Relaxed structures: Fd-3m CoCr2O4(100) on Fd-3m Si(100)

2 cells of CoCr2O4(100) on 5 of Si(100), with [001] along [01-3]; the film is strained by +3.4% and +3.4% in the plane and −4.3% along its normal. The learned potential PET-MAD placed the film on the substrate, for up to three pairs of terminations. DFT then relaxed up to 6 Å on each side of the interface, with the rest of the substrate held and the rest of the film rigid, and the same atoms of each slab alone.

The interface (18 Co, 36 Cr, 10 H, 72 O and 85 Si atoms), relaxed in r2SCAN+rVV10:
221
Lattice="3.8403 7.6806 0 -7.6806 3.8403 0 0 0 56" pbc="T T F"
H -1.918 1.659 6.761
H -5.758 5.5 6.761
H -1.918 5.5 6.761
H 1.923 5.5 6.761
H -1.918 9.34 6.761
H -5.766 3.691 7.911
H -1.926 3.691 7.911
H -5.766 7.531 7.911
H -1.926 7.531 7.911
H 1.915 7.531 7.911
Si -1.92 2.223 8.134
Si -5.761 6.063 8.134
Si -1.92 6.063 8.134
Si 1.92 6.063 8.134
Si -1.92 9.904 8.134
Si -0.001 1.895 9.426
Si -3.842 5.736 9.426
Si -0.001 5.736 9.426
Si -3.842 9.576 9.426
Si -0.001 9.576 9.426
Si -3.84 3.818 10.782
Si 0 3.818 10.782
Si -3.84 7.658 10.782
Si 0 7.658 10.782
Si -3.84 11.498 10.782
Si -5.761 3.842 12.138
Si -1.921 3.842 12.138
Si 1.92 3.842 12.138
Si -1.921 7.683 12.138
Si 1.92 7.683 12.138
Si -1.92 1.92 13.493
Si -5.76 5.76 13.493
Si -1.92 5.76 13.493
Si 1.92 5.76 13.493
Si -1.92 9.601 13.493
Si -3.84 1.92 14.85
Si 0 1.92 14.85
Si -3.84 5.76 14.85
Si 0 5.76 14.85
Si -3.84 9.601 14.85
Si 0 0 16.208
Si -3.84 3.84 16.208
Si 0 3.84 16.208
Si -3.84 7.681 16.208
Si 0 7.681 16.208
Si -5.76 3.84 17.566
Si -1.92 3.84 17.566
Si 1.92 3.84 17.566
Si -1.92 7.681 17.566
Si 1.92 7.681 17.566
Si -1.92 1.92 18.924
Si -5.76 5.76 18.924
Si -1.92 5.76 18.924
Si 1.92 5.76 18.924
Si -1.92 9.601 18.924
Si -3.84 1.92 20.281
Si 0 1.92 20.281
Si -3.84 5.76 20.281
Si 0 5.76 20.281
Si -3.84 9.601 20.281
Si 0 0 21.639
Si -3.84 3.84 21.639
Si 0 3.84 21.639
Si -3.84 7.681 21.639
Si 0 7.681 21.639
Si -5.76 3.84 22.997
Si -1.92 3.84 22.997
Si 1.92 3.84 22.997
Si -1.92 7.681 22.997
Si 1.92 7.681 22.997
Si -1.92 1.92 24.355
Si -5.76 5.76 24.355
Si -1.92 5.76 24.355
Si 1.92 5.76 24.355
Si -1.92 9.601 24.355
Si -3.841 5.823 25.655
Si 0.016 5.751 25.722
Si 0.011 9.491 25.711
Si -3.861 9.677 25.704
Si -0.018 1.9 25.784
Si -3.847 3.834 26.845
Si -3.788 7.759 26.996
Si -0.01 3.864 27.11
Si 0.021 7.591 27.19
Si 3.752 7.661 27.224
Si -5.663 3.709 28.301
Si -2.061 4.02 28.297
Si -5.678 7.65 28.346
Si -1.957 7.715 28.487
Si 1.857 7.652 28.759
Si -5.209 5.648 29.493
Si -2.572 2.189 29.648
Si -2.832 5.899 29.727
Si -1.143 9.552 29.755
Si 2.094 5.492 29.969
O -4.178 9.502 30.815
Cr -6.732 3.404 30.887
O 0.967 4.758 30.944
Cr -0.974 4.966 30.942
O -6.074 5.299 30.879
O -1.975 2.966 30.97
Co 1.149 2.997 31.991
Co -0.862 8.919 32.04
O -1.361 5.112 32.791
Cr -3.098 6.11 32.766
O -4.833 7.239 32.843
O -2.368 8.063 32.821
Cr -4.135 9.121 32.816
O -3.314 11.005 32.787
O -0.424 2.278 32.922
Cr -2.218 3.245 32.864
O -3.838 4.324 32.923
O 0.865 9.069 32.895
O 1.919 6.32 33.042
Cr 2.62 8.073 32.952
Co -5.474 3.842 33.778
Co 0.27 5.741 33.812
O -3.177 6.372 34.743
Cr -0.25 2.369 34.844
O -2.122 3.125 34.83
Cr -5.036 7.156 34.815
Cr -2.175 8.109 34.802
O 2.57 8.312 34.84
O -4.011 8.895 34.775
O -1.162 9.86 34.848
O 0.774 4.099 34.853
O -6.064 5.425 34.858
O -0.322 7.336 34.864
Cr 0.689 9.076 34.86
Co -2.671 4.761 35.804
Co 3.104 6.649 35.819
O -0.088 2.389 36.788
Cr 0.699 4.276 36.825
Cr -6.022 5.236 36.825
O -5.235 7.126 36.788
Cr -0.262 7.157 36.825
O -2.008 8.149 36.788
O 0.525 9.046 36.788
Cr -1.222 10.036 36.825
O -4.276 4.245 36.862
O -1.048 5.269 36.862
O 1.485 6.166 36.862
O -2.968 11.03 36.862
Co -1.701 1.877 37.819
Co -3.621 7.637 37.819
O -2.213 3.49 38.848
Cr -4.101 4.278 38.812
O 0.667 4.451 38.776
O -5.991 5.063 38.775
Cr -1.221 5.237 38.812
O -3.11 6.023 38.848
Cr 1.659 6.198 38.812
O -0.231 6.983 38.775
O 2.651 7.943 38.848
O -4.134 9.251 38.848
O -1.253 10.211 38.776
Cr -3.141 10.997 38.812
Co 1.178 2.836 39.805
Co -0.742 8.597 39.805
O -0.435 2.325 40.835
Cr -2.182 3.316 40.798
O -3.928 4.309 40.761
O -1.395 5.206 40.762
Cr -3.142 6.196 40.798
O 1.832 6.229 40.761
O -4.888 7.189 40.835
O -2.355 8.086 40.835
Cr 2.619 8.116 40.798
Cr -4.102 9.077 40.798
O 0.872 9.109 40.835
O -3.315 10.967 40.762
Co -5.542 3.797 41.792
Co 0.219 5.717 41.792
O -2.151 3.143 42.748
O -3.173 6.371 42.749
O 2.587 8.291 42.749
O -4.071 8.903 42.748
Cr -0.261 2.358 42.785
O 0.731 4.103 42.821
O -6.054 5.41 42.821
Cr -5.061 7.157 42.785
O -0.293 7.33 42.821
Cr -2.181 8.118 42.785
Cr 0.7 9.077 42.785
O -1.189 9.864 42.821
Co -2.73 4.735 43.782
Co 3.031 6.655 43.782
O -0.076 2.393 44.73
O -1.064 5.324 44.7
O -5.236 7.096 44.74
O -1.996 8.154 44.73
O 0.525 9.016 44.74
O -2.984 11.085 44.7
Cr 0.703 4.296 44.772
Cr -5.996 5.245 44.777
Cr -0.235 7.165 44.777
Cr -1.218 10.056 44.772
O -4.299 4.22 44.899
O 1.461 6.14 44.899
Co -1.668 1.751 45.753
Co -3.588 7.511 45.753
Cr -1.352 5.223 46.566
Cr -3.272 10.983 46.566
O -2.154 3.441 46.715
O 0.492 4.436 46.7
O -4.074 9.202 46.715
O -1.428 10.196 46.7
O -6.069 5.058 46.81
O -3.086 5.928 46.806
O -0.309 6.978 46.81
O 2.675 7.848 46.806
Cr -4.146 4.282 46.969
Cr 1.614 6.202 46.969
Co 0.618 2.689 47.65
Co -1.302 8.45 47.65
Cr -2.172 3.145 48.633
Cr -4.093 8.906 48.633
O -3.817 3.733 48.752
O 1.943 5.653 48.752
O -0.573 2.667 49.084
O -2.493 8.427 49.084

The strained slab of Fd-3m CoCr2O4(100) alone (18 Co, 36 Cr and 72 O atoms), relaxed in r2SCAN+rVV10:
126
Lattice="3.8403 7.6806 0 -7.6806 3.8403 0 0 0 32" pbc="T T F"
O -6.706 4.916 6.981
O -0.945 6.837 6.981
O -1.896 3.758 7.124
O -3.816 9.518 7.124
Cr -0.85 5.133 7.381
Cr -2.77 10.893 7.381
Co 1.18 2.367 8.229
Co -0.74 8.128 8.229
Cr -2.304 3.321 8.945
Cr -4.224 9.081 8.945
O -4.988 7.157 9.01
O 0.773 9.078 9.01
O -0.562 2.251 9.096
O -3.966 4.353 9.089
Cr -3.251 6.125 9.122
O 1.795 6.273 9.088
O -2.482 8.012 9.096
Cr 2.51 8.045 9.122
O -1.479 5.169 9.17
O -3.399 10.929 9.17
Co -5.534 3.811 10.035
Co 0.226 5.731 10.035
Cr -0.387 2.357 11.026
O -2.246 3.105 10.983
O -3.321 6.364 11.004
Cr -5.183 7.158 11.021
Cr -2.307 8.117 11.026
O 2.44 8.285 11.004
O -4.166 8.865 10.983
Cr 0.577 9.078 11.021
O 0.651 4.084 11.061
O -6.19 5.417 11.051
O -0.43 7.337 11.051
O -1.269 9.845 11.061
Co -2.765 4.713 12.008
Co 2.995 6.633 12.008
O -0.202 2.385 12.986
Cr 0.584 4.272 13.023
Cr -6.137 5.232 13.023
O -5.35 7.122 12.986
Cr -0.376 7.153 13.023
O -2.122 8.145 12.986
O 0.411 9.042 12.986
Cr -1.336 10.032 13.023
O -4.39 4.242 13.06
O -1.163 5.265 13.06
O 1.37 6.162 13.06
O -3.083 11.026 13.06
Co -1.816 1.873 14.017
Co -3.736 7.633 14.017
O -2.328 3.486 15.046
Cr -4.216 4.274 15.01
O 0.552 4.447 14.973
O -6.106 5.059 14.973
Cr -1.335 5.233 15.009
O -3.224 6.019 15.046
Cr 1.544 6.194 15.01
O -0.345 6.979 14.973
O 2.536 7.939 15.046
O -4.248 9.246 15.046
O -1.368 10.207 14.973
Cr -3.255 10.993 15.009
Co 1.063 2.832 16.003
Co -0.857 8.592 16.003
O -0.55 2.321 17.033
Cr -2.296 3.312 16.996
O -4.043 4.305 16.959
O -1.509 5.202 16.959
Cr -3.256 6.192 16.996
O 1.718 6.225 16.959
O -5.003 7.185 17.033
O -2.47 8.082 17.033
Cr 2.504 8.112 16.996
Cr -4.217 9.073 16.996
O 0.758 9.105 17.033
O -3.43 10.963 16.959
Co -5.656 3.793 17.99
Co 0.104 5.713 17.99
O -2.265 3.139 18.946
O -3.288 6.367 18.946
O 2.473 8.287 18.946
O -4.186 8.899 18.946
Cr -0.376 2.354 18.983
O 0.616 4.099 19.019
O -6.168 5.406 19.019
Cr -5.176 7.153 18.983
O -0.408 7.326 19.019
Cr -2.296 8.114 18.983
Cr 0.585 9.073 18.983
O -1.304 9.86 19.019
Co -2.844 4.731 19.98
Co 2.916 6.651 19.98
O -0.19 2.389 20.928
O -1.178 5.321 20.898
O -5.35 7.092 20.937
O -2.11 8.15 20.928
O 0.41 9.012 20.937
O -3.099 11.081 20.898
Cr 0.588 4.292 20.969
Cr -6.11 5.241 20.975
Cr -0.35 7.161 20.975
Cr -1.332 10.052 20.969
O -4.413 4.216 21.097
O 1.347 6.136 21.097
Co -1.783 1.747 21.951
Co -3.703 7.507 21.951
Cr -1.467 5.218 22.764
Cr -3.387 10.979 22.764
O -2.268 3.437 22.913
O 0.378 4.432 22.898
O -4.189 9.198 22.913
O -1.542 10.192 22.898
O -6.184 5.054 23.008
O -3.2 5.924 23.004
O -0.423 6.974 23.008
O 2.56 7.844 23.004
Cr -4.261 4.278 23.167
Cr 1.5 6.198 23.167
Co 0.503 2.685 23.848
Co -1.417 8.446 23.848
Cr -2.287 3.141 24.83
Cr -4.207 8.902 24.83
O -3.932 3.729 24.95
O 1.828 5.649 24.95
O -0.688 2.663 25.282
O -2.608 8.423 25.282

The interface (18 Co, 36 Cr, 10 H, 72 O and 85 Si atoms), relaxed in r2SCAN+rVV10:
221
Lattice="3.8403 7.6806 0 -7.6806 3.8403 0 0 0 56" pbc="T T F"
H -1.918 1.659 6.718
H -5.758 5.5 6.718
H -1.918 5.5 6.718
H 1.923 5.5 6.718
H -1.918 9.34 6.718
H -5.766 3.691 7.869
H -1.926 3.691 7.869
H -5.766 7.531 7.869
H -1.926 7.531 7.869
H 1.915 7.531 7.869
Si -1.92 2.223 8.092
Si -5.761 6.063 8.092
Si -1.92 6.063 8.092
Si 1.92 6.063 8.092
Si -1.92 9.904 8.092
Si -0.001 1.895 9.383
Si -3.842 5.736 9.383
Si -0.001 5.736 9.383
Si -3.842 9.576 9.383
Si -0.001 9.576 9.383
Si -3.84 3.818 10.74
Si 0 3.818 10.74
Si -3.84 7.658 10.74
Si 0 7.658 10.74
Si -3.84 11.498 10.74
Si -5.761 3.842 12.096
Si -1.921 3.842 12.096
Si 1.92 3.842 12.096
Si -1.921 7.683 12.096
Si 1.92 7.683 12.096
Si -1.92 1.92 13.45
Si -5.76 5.76 13.45
Si -1.92 5.76 13.45
Si 1.92 5.76 13.45
Si -1.92 9.601 13.45
Si -3.84 1.92 14.808
Si 0 1.92 14.808
Si -3.84 5.76 14.808
Si 0 5.76 14.808
Si -3.84 9.601 14.808
Si 0 0 16.166
Si -3.84 3.84 16.166
Si 0 3.84 16.166
Si -3.84 7.681 16.166
Si 0 7.681 16.166
Si -5.76 3.84 17.524
Si -1.92 3.84 17.524
Si 1.92 3.84 17.524
Si -1.92 7.681 17.524
Si 1.92 7.681 17.524
Si -1.92 1.92 18.881
Si -5.76 5.76 18.881
Si -1.92 5.76 18.881
Si 1.92 5.76 18.881
Si -1.92 9.601 18.881
Si -3.84 1.92 20.239
Si 0 1.92 20.239
Si -3.84 5.76 20.239
Si 0 5.76 20.239
Si -3.84 9.601 20.239
Si 0 0 21.597
Si -3.84 3.84 21.597
Si 0 3.84 21.597
Si -3.84 7.681 21.597
Si 0 7.681 21.597
Si -5.76 3.84 22.955
Si -1.92 3.84 22.955
Si 1.92 3.84 22.955
Si -1.92 7.681 22.955
Si 1.92 7.681 22.955
Si -1.92 1.92 24.312
Si -5.76 5.76 24.312
Si -1.92 5.76 24.312
Si 1.92 5.76 24.312
Si -1.92 9.601 24.312
Si -3.841 1.986 25.635
Si 0.022 1.89 25.669
Si -0.01 5.709 25.677
Si -3.847 5.782 25.683
Si -3.853 9.609 25.692
Si -0.016 7.718 26.891
Si -7.665 3.84 27.079
Si -0.034 3.761 27.069
Si -3.829 3.874 27.052
Si -3.845 7.696 27.064
Si -1.858 7.707 28.344
Si 1.835 7.901 28.297
Si -5.722 3.701 28.443
Si 1.91 3.882 28.429
Si -1.961 3.769 28.501
Si -1.048 5.72 29.478
Si 1.371 5.954 29.458
Si -5.732 5.713 29.649
Si -2.742 1.973 29.914
Si -1.412 9.46 29.895
O -4.347 5.751 30.579
O 0.725 1.651 30.746
Cr -2.936 7.131 30.828
Cr -0.874 0.507 30.963
O 1.843 6.508 30.962
O -1.313 6.006 31.089
Co -5.294 4.736 32.024
Co 0.269 6.489 32.139
Cr -2.848 2.251 32.702
O -2.993 7.314 32.73
O -1.043 1.36 32.776
O -4.743 3.091 32.819
O -0.125 8.237 32.832
Cr -1.976 9.07 32.752
Cr -0.047 3.124 32.882
O -1.824 3.867 32.914
O 0.946 4.855 32.894
O -5.801 6.34 32.94
Cr -4.793 8.108 32.889
O -3.775 9.757 32.903
Co -2.402 5.532 33.695
Co 3.352 7.479 33.843
O -1.77 9.065 34.736
O -3.092 2.186 34.757
Cr -4.798 3.23 34.799
O 0.148 3.243 34.793
O -6.543 4.251 34.846
O -4.019 5.095 34.834
Cr 0.908 5.128 34.833
Cr -5.764 6.113 34.838
O -0.829 6.156 34.823
O 1.69 6.989 34.843
O -5.011 7.986 34.825
Cr -0.044 8.041 34.788
Co -1.508 2.736 35.785
Co -3.365 8.524 35.794
O -0.956 1.133 36.845
O -4.859 3.4 36.771
Cr -6.749 4.187 36.808
O -1.979 4.361 36.845
Cr -3.869 5.147 36.808
O 0.901 5.32 36.771
O -5.756 5.933 36.771
Cr -0.989 6.107 36.808
O -2.876 6.894 36.845
Cr 1.891 7.067 36.808
O 0.004 7.853 36.771
O -3.9 10.121 36.845
Co 1.412 3.707 37.802
Co -0.508 9.467 37.802
Cr -0.988 1.306 38.795
O -2.735 2.299 38.831
O -0.202 3.195 38.831
O -6.922 4.156 38.758
Cr -1.947 4.187 38.795
O -3.694 5.179 38.758
O -1.162 6.076 38.758
Cr -2.908 7.066 38.795
O 2.066 7.099 38.758
O -4.655 8.059 38.831
O -2.122 8.955 38.831
Cr -3.867 9.947 38.795
Co -5.309 4.668 39.788
Co 0.451 6.588 39.788
O -1.019 1.48 40.745
O -1.916 4.013 40.744
O -2.939 7.24 40.745
O -3.836 9.774 40.744
Cr -2.909 2.267 40.781
O -4.796 3.053 40.818
Cr -0.029 3.227 40.781
O 0.964 4.973 40.818
O -5.82 6.281 40.818
Cr -4.829 8.028 40.781
O -0.059 8.201 40.818
Cr -1.949 8.987 40.781
Co -2.428 5.627 41.775
Co 3.332 7.547 41.775
O -3.082 2.236 42.731
O 0.146 3.258 42.731
O -5.002 7.996 42.731
O -1.774 9.019 42.731
Cr -4.828 3.226 42.768
O -6.575 4.219 42.804
O -4.042 5.115 42.804
Cr 0.932 5.146 42.768
Cr -5.787 6.107 42.768
O -0.815 6.139 42.804
O 1.718 7.035 42.804
Cr -0.027 8.027 42.768
Co -1.466 2.742 43.727
Co -3.386 8.502 43.727
O -4.885 3.394 44.725
O 0.875 5.314 44.725
O -5.734 5.941 44.728
O 0.026 7.861 44.728
O -0.945 1.133 44.759
Cr -6.749 4.199 44.77
O -1.99 4.354 44.75
Cr -3.859 5.138 44.758
Cr -0.988 6.119 44.77
O -2.865 6.894 44.759
Cr 1.902 7.058 44.758
O -3.91 10.114 44.75
Co 1.335 3.687 45.751
Co -0.586 9.448 45.751
Cr -1.023 1.331 46.685
O -6.949 4.132 46.747
Cr -1.888 4.152 46.667
O -3.609 5.201 46.707
O -1.189 6.052 46.747
Cr -2.943 7.092 46.685
O 2.151 7.121 46.707
Cr -3.808 9.912 46.667
O -0.283 3.102 46.797
O -2.203 8.862 46.797
O -2.756 2.352 46.905
O -4.677 8.113 46.905
Co -5.269 4.673 47.905
Co 0.491 6.594 47.905
Cr 1.881 3.82 48.581
Cr -0.039 9.581 48.581
O -4.99 3.143 48.9
O 0.77 5.063 48.9
O -5.096 6.167 49.005
O 0.664 8.087 49.005

The strained slab of Fd-3m CoCr2O4(100) alone (18 Co, 36 Cr and 72 O atoms), relaxed in r2SCAN+rVV10:
126
Lattice="3.8403 7.6806 0 -7.6806 3.8403 0 0 0 32" pbc="T T F"
O -7.038 4.24 6.924
O -1.276 6.155 6.925
O -4.237 5.359 6.97
O 1.521 7.283 6.969
Cr -0.979 0.537 7.437
Cr -2.897 6.293 7.439
Co -5.616 4.694 7.998
Co 0.145 6.614 7.998
O -1.334 1.534 9.017
O -3.254 7.294 9.016
Cr -3.183 2.341 9.084
O -5.048 3.08 9.06
Cr -0.351 3.289 9.081
O -2.158 3.973 9.089
O 0.713 5 9.06
O -6.156 6.36 9.057
Cr -5.103 8.101 9.084
O -0.396 8.28 9.057
Cr -2.271 9.049 9.081
O -4.078 9.733 9.088
Co -2.686 5.575 9.992
Co 3.074 7.496 9.992
O -3.372 2.241 10.989
Cr -5.117 3.281 11.02
O -0.135 3.326 10.993
Cr 0.644 5.202 11.02
Cr -6.076 6.135 11.004
O -5.292 8.002 10.989
Cr -0.316 8.055 11.004
O -2.055 9.086 10.993
O -6.855 4.282 11.058
O -4.335 5.13 11.058
O -1.095 6.202 11.058
O 1.426 7.05 11.058
Co -1.753 2.785 12.024
Co -3.673 8.546 12.024
O -5.144 3.441 12.984
Cr -7.034 4.228 13.021
Cr -4.154 5.188 13.021
O 0.617 5.361 12.984
O -6.041 5.974 12.984
Cr -1.273 6.148 13.021
Cr 1.607 7.108 13.021
O -0.281 7.894 12.984
O -1.24 1.174 13.057
O -2.264 4.402 13.058
O -3.161 6.934 13.057
O -4.184 10.162 13.058
Co 1.127 3.747 14.014
Co -0.793 9.508 14.014
Cr -1.273 1.347 15.007
O -3.02 2.34 15.044
O -0.486 3.236 15.044
O -7.207 4.197 14.971
Cr -2.232 4.227 15.008
O -3.979 5.219 14.971
O -1.446 6.117 14.971
Cr -3.193 7.107 15.007
O 1.781 7.139 14.971
O -4.94 8.1 15.044
O -2.407 8.996 15.044
Cr -4.152 9.988 15.008
Co -5.594 4.709 16
Co 0.167 6.629 16
O -1.303 1.521 16.957
Cr -3.193 2.308 16.994
O -5.081 3.094 17.03
Cr -0.314 3.268 16.994
O -2.201 4.054 16.957
O 0.68 5.014 17.03
O -6.104 6.322 17.031
O -3.224 7.281 16.957
Cr -5.113 8.068 16.994
O -0.344 8.242 17.031
Cr -2.234 9.028 16.994
O -4.121 9.814 16.957
Co -2.713 5.668 17.987
Co 3.048 7.588 17.987
O -3.366 2.277 18.944
O -0.139 3.299 18.944
O -5.287 8.037 18.944
O -2.059 9.06 18.944
Cr -5.113 3.267 18.98
O -6.86 4.26 19.017
O -4.327 5.156 19.017
Cr 0.647 5.187 18.98
Cr -6.072 6.148 18.981
O -1.099 6.18 19.017
O 1.434 7.076 19.017
Cr -0.312 8.068 18.981
Co -1.75 2.782 19.94
Co -3.671 8.543 19.94
O -5.17 3.435 20.938
O 0.591 5.355 20.938
O -6.019 5.981 20.941
O -0.259 7.902 20.941
O -1.229 1.174 20.971
Cr -7.033 4.24 20.983
O -2.274 4.394 20.963
Cr -4.143 5.179 20.971
Cr -1.273 6.16 20.983
O -3.149 6.935 20.971
Cr 1.617 7.099 20.971
O -4.194 10.155 20.963
Co 1.05 3.728 21.964
Co -0.87 9.489 21.964
Cr -1.307 1.372 22.897
Cr -2.173 4.193 22.88
O -3.894 5.242 22.92
Cr -3.228 7.133 22.897
O 1.866 7.162 22.92
Cr -4.093 9.953 22.88
O -0.568 3.142 23.009
O -7.234 4.173 22.96
O -1.474 6.093 22.96
O -2.488 8.903 23.009
O -3.041 2.393 23.118
O -4.961 8.153 23.118
Co -5.554 4.714 24.118
Co 0.206 6.634 24.118
Cr 1.596 3.861 24.794
Cr -0.324 9.621 24.794
O -5.275 3.184 25.113
O 0.485 5.104 25.113
O -5.381 6.208 25.217
O 0.38 8.128 25.217
